Relaxed point defects in AlGaSb2 (I-42d)

Each is one defect in a periodic cell, named by the atoms that it adds and removes. Nearby atoms may have rearranged, and its site needn't be the most stable one. Unless it was free, the lattice is the bulk crystal's, which may come from another functional.

One interstitial Sb atom (Al12Ga12Sb25, charge +3), relaxed in r2SCAN+rVV10:
49
Lattice="3.0665 -9.1996 -6.1319 3.0665 9.1996 -6.1319 9.1996 -3.0665 6.1319" pbc="T T T"
Al 6.062 -3.071 -9.287
Al 6.038 3.135 -9.158
Ga 8.967 -0.143 -9.031
Sb 4.427 -4.503 -7.771
Sb 4.549 1.515 -7.683
Sb 7.465 -1.643 -7.547
Ga 5.951 -5.976 -6.281
Ga 6.007 6.126 -6.169
Al 9.2 -3.096 -6.149
Ga 6.025 0.027 -6.103
Ga 12.258 -0.041 -6.116
Al 9.093 3.122 -6.102
Sb 7.57 -7.683 -4.577
Sb 4.482 -7.627 -4.604
Sb 7.588 -4.562 -4.581
Sb 13.718 -4.588 -4.626
Sb 4.553 -1.515 -4.563
Sb 10.705 -1.543 -4.618
Sb 7.6 1.506 -4.609
Sb 4.557 4.578 -4.61
Ga 12.242 -3.045 -3.101
Al 2.97 -0.024 -3.053
Al 9.18 0.005 -3.106
Ga 6.137 3.102 -3.117
Ga 12.166 3.063 -3.065
Ga 6.029 -3.051 -3.032
Al 9.198 6.142 -3.049
Al 9.257 -6.045 -2.933
Sb 1.444 -1.563 -1.552
Sb 7.716 -1.63 -1.608
Sb 4.572 1.557 -1.59
Sb 7.629 4.597 -1.573
Sb 10.701 -10.71 -1.527
Sb 4.529 -4.555 -1.512
Sb 10.766 -4.497 -1.461
Sb 10.671 1.531 -1.534
Sb 7.572 -7.703 -1.448
Al 6.194 -0.121 -0.127
Ga 9.165 3.099 -0.062
Ga 9.175 -3.062 0.046
Al 12.22 -0.004 -0.031
Al 12.204 6.099 -0.04
Al 12.202 -6.11 0.055
Sb 10.632 -7.647 1.539
Sb 7.627 -4.588 1.526
Sb 4.511 -1.584 1.528
Sb 10.694 -1.513 1.537
Sb 7.665 1.524 1.503
Ga 9.137 -0.05 3.052
